Relaxed point defects in BiSb3Te6 (R3m)

Each is one defect in a periodic cell, named by the atoms that it adds and removes. Nearby atoms may have rearranged, and its site needn't be the most stable one. Unless it was free, the lattice is the bulk crystal's, which may come from another functional.

Zr in place of one Sb atom (Bi7Sb20Te42Zr, charge +1), loosely relaxed in r2SCAN+rVV10:
70
Lattice="-8.6208 -7.4658 0 2.1552 -11.1987 0 0 -2.4886 20.7558" pbc="T T T"
Bi -4.311 -14.943 0.002
Bi -6.457 -11.214 0.003
Te -2.165 -13.693 1.747
Te -0.005 -9.961 1.73
Te -4.325 -9.949 1.743
Te -6.474 -6.217 1.739
Te -2.166 -6.234 1.743
Te -0.009 -2.482 1.738
Te -6.484 -13.689 1.774
Te -6.442 -16.183 4.714
Te -4.29 -12.443 4.707
Te 0.023 -12.447 4.708
Te -6.445 -8.713 4.708
Te -2.134 -8.718 4.704
Te -4.284 -4.977 4.707
Te 0.018 -4.976 4.715
Sb -6.459 -18.656 6.403
Sb -4.308 -14.92 6.403
Sb -6.465 -11.189 6.41
Sb -2.151 -11.188 6.404
Sb -4.308 -7.452 6.397
Sb -0.001 -7.459 6.404
Sb -2.152 -3.722 6.41
Te -4.304 -17.418 8.362
Te -6.469 -13.688 8.364
Te -2.15 -13.686 8.37
Te -4.306 -9.952 8.365
Te 0.001 -9.955 8.366
Te -2.157 -6.221 8.364
Te 0.004 -2.487 8.371
Sb -6.467 -16.185 10.333
Sb 0.001 -12.452 10.338
Sb -4.304 -12.449 10.336
Sb -6.465 -8.726 10.343
Sb -2.162 -8.717 10.334
Sb -4.314 -4.985 10.338
Sb 0.005 -4.991 10.329
Te -6.482 -18.654 12.031
Te -4.336 -14.929 12.029
Te -6.484 -11.202 12.028
Te -2.173 -11.192 12.027
Te -4.332 -7.46 12.033
Te -0.013 -7.464 12.03
Te -2.169 -3.73 12.028
Te -2.142 -13.674 14.96
Te -4.294 -9.947 14.992
Te -2.153 -6.214 14.972
Te 0.011 -2.5 14.969
Te -4.398 -17.37 15.09
Te -6.442 -13.801 15.106
Te 0.093 -9.914 15.112
Sb -2.132 -16.163 16.643
Sb 0.001 -12.454 16.646
Sb -4.276 -12.44 16.661
Sb -6.474 -8.73 16.657
Sb -2.172 -8.701 16.671
Sb 0.003 -4.97 16.655
Zr -6.449 -16.177 16.832
Te -6.474 -18.581 18.559
Te -4.379 -14.953 18.564
Te 0 -14.951 18.626
Te -6.466 -11.2 18.63
Te -2.15 -11.203 18.639
Te -4.318 -7.46 18.639
Te 0.085 -7.495 18.567
Bi -2.125 -13.667 20.741
Bi -8.586 -10.01 20.721
Bi -4.305 -9.969 20.69
Bi -0.008 -9.961 20.748
Bi -2.191 -6.237 20.731

Zr in place of one Sb atom (Bi7Sb20Te42Zr, atomic moments summing to 0.5 μB), loosely relaxed in r2SCAN+rVV10:
70
Lattice="-8.6208 -7.4658 0 2.1552 -11.1987 0 0 -2.4886 20.7558" pbc="T T T"
Te -6.486 -13.686 1.726
Te -2.174 -13.675 1.725
Te -0.019 -9.954 1.727
Te -4.331 -9.95 1.732
Te -6.493 -6.219 1.729
Te -2.179 -6.22 1.725
Te -0.018 -2.478 1.731
Te -2.163 -8.692 4.735
Te -4.287 -4.96 4.71
Te 0.015 -4.991 4.722
Te -6.453 -16.301 4.833
Te -4.298 -12.441 4.751
Te 0.097 -12.382 4.839
Te -6.555 -8.659 4.817
Sb -4.292 -14.95 6.403
Sb -6.481 -11.215 6.406
Sb -2.184 -11.187 6.439
Sb -4.308 -7.451 6.4
Sb -0.019 -7.459 6.418
Sb -2.155 -3.714 6.388
Zr -6.444 -18.668 6.534
Te -4.394 -17.468 8.328
Te 0.093 -9.995 8.313
Te -0.001 -2.385 8.317
Te -6.467 -13.692 8.374
Te -2.156 -13.689 8.376
Te -4.323 -9.947 8.39
Te -2.15 -6.235 8.363
Sb -4.312 -12.458 10.318
Sb 0.047 -5.056 10.347
Sb -6.436 -16.186 10.363
Sb -0.011 -12.442 10.358
Sb -6.47 -8.719 10.372
Sb -2.191 -8.713 10.352
Sb -4.247 -4.94 10.369
Te -4.34 -14.936 12.031
Te -6.486 -11.207 12.03
Te -2.171 -11.214 12.026
Te -4.319 -7.462 12.029
Te -0.003 -7.458 12.025
Te -2.168 -3.731 12.027
Te -6.501 -18.661 12.058
Te -4.294 -17.421 14.966
Te -6.449 -13.684 14.972
Te -2.142 -13.693 14.966
Te -4.285 -9.952 14.964
Te 0.018 -9.952 14.975
Te -2.132 -6.225 14.964
Te 0.019 -2.487 14.97
Sb -2.149 -16.172 16.648
Sb -4.309 -12.433 16.65
Sb -6.464 -16.169 16.662
Sb 0 -12.44 16.658
Sb -6.456 -8.702 16.652
Sb -2.147 -8.705 16.659
Sb 0.006 -4.97 16.65
Te -6.473 -18.657 18.615
Te -4.313 -14.931 18.617
Te -0.01 -14.928 18.618
Te -6.471 -11.191 18.614
Te -2.163 -11.187 18.617
Te -4.314 -7.46 18.624
Te -0.008 -7.459 18.622
Bi -4.311 -17.427 20.711
Bi -6.466 -13.695 20.71
Bi -2.162 -13.69 20.701
Bi -4.321 -9.961 20.705
Bi -0.003 -9.964 20.702
Bi -2.155 -6.227 20.709
Bi -0.006 -2.496 20.7

Zr in place of one Sb atom (Bi7Sb20Te42Zr, charge -1), loosely relaxed in r2SCAN+rVV10:
70
Lattice="-8.6208 -7.4658 0 2.1552 -11.1987 0 0 -2.4886 20.7558" pbc="T T T"
Te -6.487 -13.691 1.741
Te -2.174 -13.683 1.747
Te -6.483 -6.222 1.733
Te -0.022 -2.483 1.744
Te -0.022 -9.952 1.752
Te -4.339 -9.947 1.758
Te -2.18 -6.219 1.75
Te -6.436 -16.174 4.708
Te -4.316 -12.415 4.73
Te 0.013 -12.425 4.737
Te -6.464 -8.716 4.748
Te -2.152 -8.701 4.743
Te -4.308 -4.947 4.742
Te 0.002 -4.921 4.725
Sb -6.53 -18.665 6.398
Sb -4.321 -14.931 6.398
Sb -2.257 -11.236 6.39
Sb -6.54 -11.118 6.411
Sb -4.296 -7.466 6.413
Sb -0.003 -7.45 6.371
Sb -2.178 -3.713 6.446
Te -4.419 -17.369 8.432
Te -6.481 -13.792 8.448
Te -2.172 -13.672 8.386
Te -4.329 -9.941 8.397
Te 0.077 -9.889 8.404
Te -2.148 -6.224 8.364
Te -0.015 -2.47 8.386
Zr -6.51 -16.175 10.213
Sb -0.028 -12.401 10.338
Sb -6.447 -8.693 10.316
Sb -2.158 -8.712 10.336
Sb -4.286 -4.983 10.284
Sb 0 -4.939 10.346
Sb -4.326 -12.465 10.375
Te -6.493 -18.516 11.916
Te -4.424 -15.023 11.9
Te 0.091 -7.522 11.924
Te -6.498 -11.17 12.024
Te -2.197 -11.217 12.031
Te -4.313 -7.484 12.002
Te -2.189 -3.723 11.988
Te -4.292 -17.417 14.988
Te -6.454 -13.687 14.989
Te -2.141 -13.696 14.988
Te -4.283 -9.955 14.993
Te 0.026 -9.952 14.985
Te -2.135 -6.216 14.991
Te 0.025 -2.49 14.997
Sb -6.462 -16.176 16.674
Sb -2.158 -16.176 16.679
Sb -4.32 -12.447 16.673
Sb -0.004 -12.448 16.656
Sb -6.458 -8.713 16.671
Sb -2.144 -8.708 16.674
Sb -0.007 -4.975 16.679
Te -6.468 -18.663 18.645
Te -4.316 -14.922 18.649
Te -0.014 -14.926 18.647
Te -6.469 -11.198 18.648
Te -2.161 -11.196 18.641
Te -4.313 -7.469 18.648
Te -0.001 -7.462 18.654
Bi -4.31 -17.424 20.713
Bi -6.472 -13.692 20.732
Bi -2.167 -13.691 20.732
Bi -4.31 -9.961 20.713
Bi -0.007 -9.97 20.722
Bi -2.156 -6.23 20.725
Bi -0.001 -2.494 20.711

Zr in place of one Sb atom (Bi7Sb20Te42Zr, charge +1), relaxed in HSE06:
70
Lattice="-8.6208 -7.4658 0 2.1552 -11.1987 0 0 -2.4886 20.7558" pbc="T T T"
Te -6.486 -13.691 1.727
Te -2.166 -13.699 1.696
Te -4.336 -9.952 1.693
Te -0.015 -9.958 1.678
Te -6.476 -6.211 1.689
Te -2.165 -6.237 1.692
Te -0.011 -2.477 1.685
Te -6.439 -16.178 4.774
Te -4.287 -12.444 4.774
Te 0.025 -12.449 4.775
Te -6.443 -8.708 4.776
Te -2.133 -8.714 4.773
Te -4.283 -4.981 4.775
Te 0.026 -4.978 4.782
Sb -6.462 -18.652 6.432
Sb -4.308 -14.921 6.432
Sb -6.464 -11.186 6.438
Sb -2.152 -11.186 6.434
Sb -4.31 -7.452 6.432
Sb 0.001 -7.458 6.436
Sb -2.151 -3.725 6.439
Te -4.307 -17.415 8.362
Te -6.469 -13.686 8.362
Te -2.151 -13.686 8.368
Te -4.307 -9.953 8.368
Te 0.001 -9.953 8.367
Te -2.155 -6.22 8.365
Te 0.003 -2.486 8.37
Sb -6.465 -16.186 10.303
Sb -4.305 -12.453 10.303
Sb 0.001 -12.455 10.308
Sb -6.463 -8.722 10.311
Sb -2.158 -8.719 10.302
Sb -4.314 -4.988 10.307
Sb 0.003 -4.992 10.299
Te -6.484 -18.657 11.964
Te -4.332 -14.926 11.963
Te -6.488 -11.191 11.95
Te -2.183 -11.194 11.954
Te -4.327 -7.463 11.963
Te -0.016 -7.462 11.962
Te -2.176 -3.729 11.967
Te -2.134 -13.682 15.021
Te -2.148 -6.211 15.034
Te 0.01 -2.495 15.03
Te -4.409 -17.363 15.146
Te -4.292 -9.946 15.059
Te -6.44 -13.818 15.164
Te 0.112 -9.911 15.17
Sb -2.136 -16.17 16.667
Sb -4.276 -12.452 16.676
Sb 0.002 -12.444 16.666
Sb -6.479 -8.721 16.675
Sb -2.161 -8.708 16.688
Sb 0.011 -4.972 16.676
Zr -6.446 -16.177 16.873
Te -6.477 -18.566 18.55
Te -4.392 -14.956 18.554
Te 0.001 -14.95 18.621
Te -6.466 -11.196 18.624
Te -2.153 -11.203 18.632
Te -4.316 -7.462 18.634
Te 0.094 -7.499 18.554
Bi -4.313 -17.435 20.734
Bi -6.457 -13.706 20.737
Bi -2.126 -13.667 20.725
Bi -8.583 -10.013 20.702
Bi -4.306 -9.971 20.666
Bi -0.007 -9.96 20.73
Bi -2.197 -6.239 20.711

Zr in place of one Sb atom (Bi7Sb20Te42Zr, atomic moments summing to 0.6 μB), relaxed in HSE06:
70
Lattice="-8.6208 -7.4658 0 2.1552 -11.1987 0 0 -2.4886 20.7558" pbc="T T T"
Te -6.49 -13.684 1.708
Te -2.148 -13.688 1.681
Te -4.335 -9.964 1.687
Te -0.022 -9.949 1.67
Te -6.475 -6.206 1.683
Te -2.163 -6.231 1.682
Te -0.007 -2.479 1.682
Te -6.44 -16.177 4.771
Te -4.29 -12.446 4.771
Te 0.025 -12.448 4.772
Te -6.444 -8.709 4.771
Te -2.133 -8.714 4.774
Te -4.286 -4.981 4.773
Te 0.024 -4.979 4.778
Sb -6.462 -18.65 6.427
Sb -4.307 -14.92 6.431
Sb -6.466 -11.186 6.436
Sb -2.154 -11.19 6.429
Sb -4.312 -7.452 6.427
Sb 0.002 -7.459 6.435
Sb -2.15 -3.726 6.436
Te -4.309 -17.416 8.364
Te -6.467 -13.684 8.367
Te -2.153 -13.686 8.371
Te -4.308 -9.954 8.367
Te 0.001 -9.952 8.367
Te -2.155 -6.217 8.369
Te 0 -2.487 8.37
Sb -6.464 -16.186 10.307
Sb -4.303 -12.451 10.311
Sb 0.007 -12.451 10.311
Sb -6.459 -8.721 10.312
Sb -2.158 -8.72 10.305
Sb -4.313 -4.987 10.309
Sb 0.002 -4.99 10.303
Te -6.48 -18.656 11.97
Te -4.333 -14.925 11.967
Te -6.486 -11.186 11.955
Te -2.178 -11.193 11.959
Te -4.328 -7.463 11.966
Te -0.021 -7.464 11.964
Te -2.177 -3.727 11.969
Te -2.128 -13.697 15.034
Te -2.149 -6.228 15.04
Te 0.011 -2.49 15.044
Te -4.386 -17.356 15.15
Te -4.302 -9.965 15.051
Te -6.459 -13.804 15.158
Te 0.097 -9.901 15.185
Sb -2.115 -16.191 16.657
Sb -4.29 -12.472 16.676
Sb 0.002 -12.417 16.672
Sb -6.476 -8.699 16.675
Sb -2.197 -8.724 16.682
Sb 0.013 -4.973 16.691
Zr -6.444 -16.2 16.859
Te -6.466 -18.583 18.578
Te -4.373 -14.962 18.57
Te 0.018 -14.939 18.648
Te -6.464 -11.193 18.63
Te -2.161 -11.196 18.633
Te 0.065 -7.507 18.558
Te -4.326 -7.456 18.66
Bi -4.28 -17.432 20.711
Bi -6.45 -13.712 20.7
Bi -2.136 -13.667 20.711
Bi -4.318 -9.966 20.681
Bi -0.004 -9.944 20.717
Bi -2.16 -6.236 20.696
Bi 0.009 -2.553 20.695

Zr in place of one Sb atom (Bi7Sb20Te42Zr, charge -1), relaxed in HSE06:
70
Lattice="-8.6208 -7.4658 0 2.1552 -11.1987 0 0 -2.4886 20.7558" pbc="T T T"
Te -6.495 -13.667 1.683
Te -2.163 -13.677 1.656
Te -4.339 -9.943 1.666
Te -0.009 -9.949 1.659
Te -6.484 -6.221 1.662
Te -2.166 -6.222 1.655
Te -0.002 -2.457 1.664
Te -6.443 -16.164 4.791
Te -4.286 -12.45 4.783
Te 0.03 -12.442 4.775
Te -6.432 -8.699 4.782
Te -2.13 -8.707 4.787
Te -4.286 -4.976 4.786
Te 0.025 -4.974 4.796
Sb -6.463 -18.655 6.425
Sb -4.311 -14.922 6.445
Sb -6.472 -11.194 6.442
Sb -2.154 -11.196 6.424
Sb -4.317 -7.456 6.438
Sb -2.158 -3.73 6.443
Sb -0.004 -7.464 6.453
Te -4.312 -17.421 8.367
Te -6.466 -13.676 8.37
Te -2.156 -13.686 8.373
Te -4.306 -9.954 8.366
Te 0.001 -9.953 8.365
Te -2.153 -6.201 8.37
Te 0.001 -2.487 8.369
Sb -6.457 -16.177 10.3
Sb -4.296 -12.44 10.316
Sb 0.024 -12.444 10.293
Sb -6.444 -8.715 10.293
Sb -2.145 -8.714 10.291
Sb -4.307 -4.981 10.3
Sb 0.005 -4.981 10.309
Te -6.477 -18.661 11.946
Te -6.487 -11.187 11.94
Te -2.173 -11.185 11.942
Te -4.328 -7.467 11.947
Te -4.34 -14.927 11.957
Te -0.024 -7.47 11.951
Te -2.185 -3.723 11.954
Te -2.12 -13.663 15.035
Te 0.019 -2.49 15.037
Te -4.423 -17.338 15.145
Te -4.293 -9.948 15.071
Te -2.168 -6.184 15.053
Te -6.456 -13.84 15.166
Te 0.115 -9.848 15.182
Sb 0.013 -12.401 16.649
Sb -2.156 -16.155 16.666
Sb -4.284 -12.469 16.675
Sb -6.475 -8.716 16.658
Sb -2.195 -8.686 16.71
Sb -0.022 -4.969 16.678
Zr -6.441 -16.168 16.871
Te -6.466 -18.555 18.553
Te -4.393 -14.958 18.579
Te -0.003 -14.927 18.605
Te -6.472 -11.185 18.609
Te -2.16 -11.193 18.61
Te 0.081 -7.491 18.555
Te -4.318 -7.443 18.635
Bi -4.312 -9.959 20.648
Bi -4.309 -17.421 20.704
Bi -6.432 -13.67 20.691
Bi -2.099 -13.641 20.698
Bi -8.584 -10.013 20.674
Bi 0 -9.943 20.695
Bi -2.173 -6.215 20.687
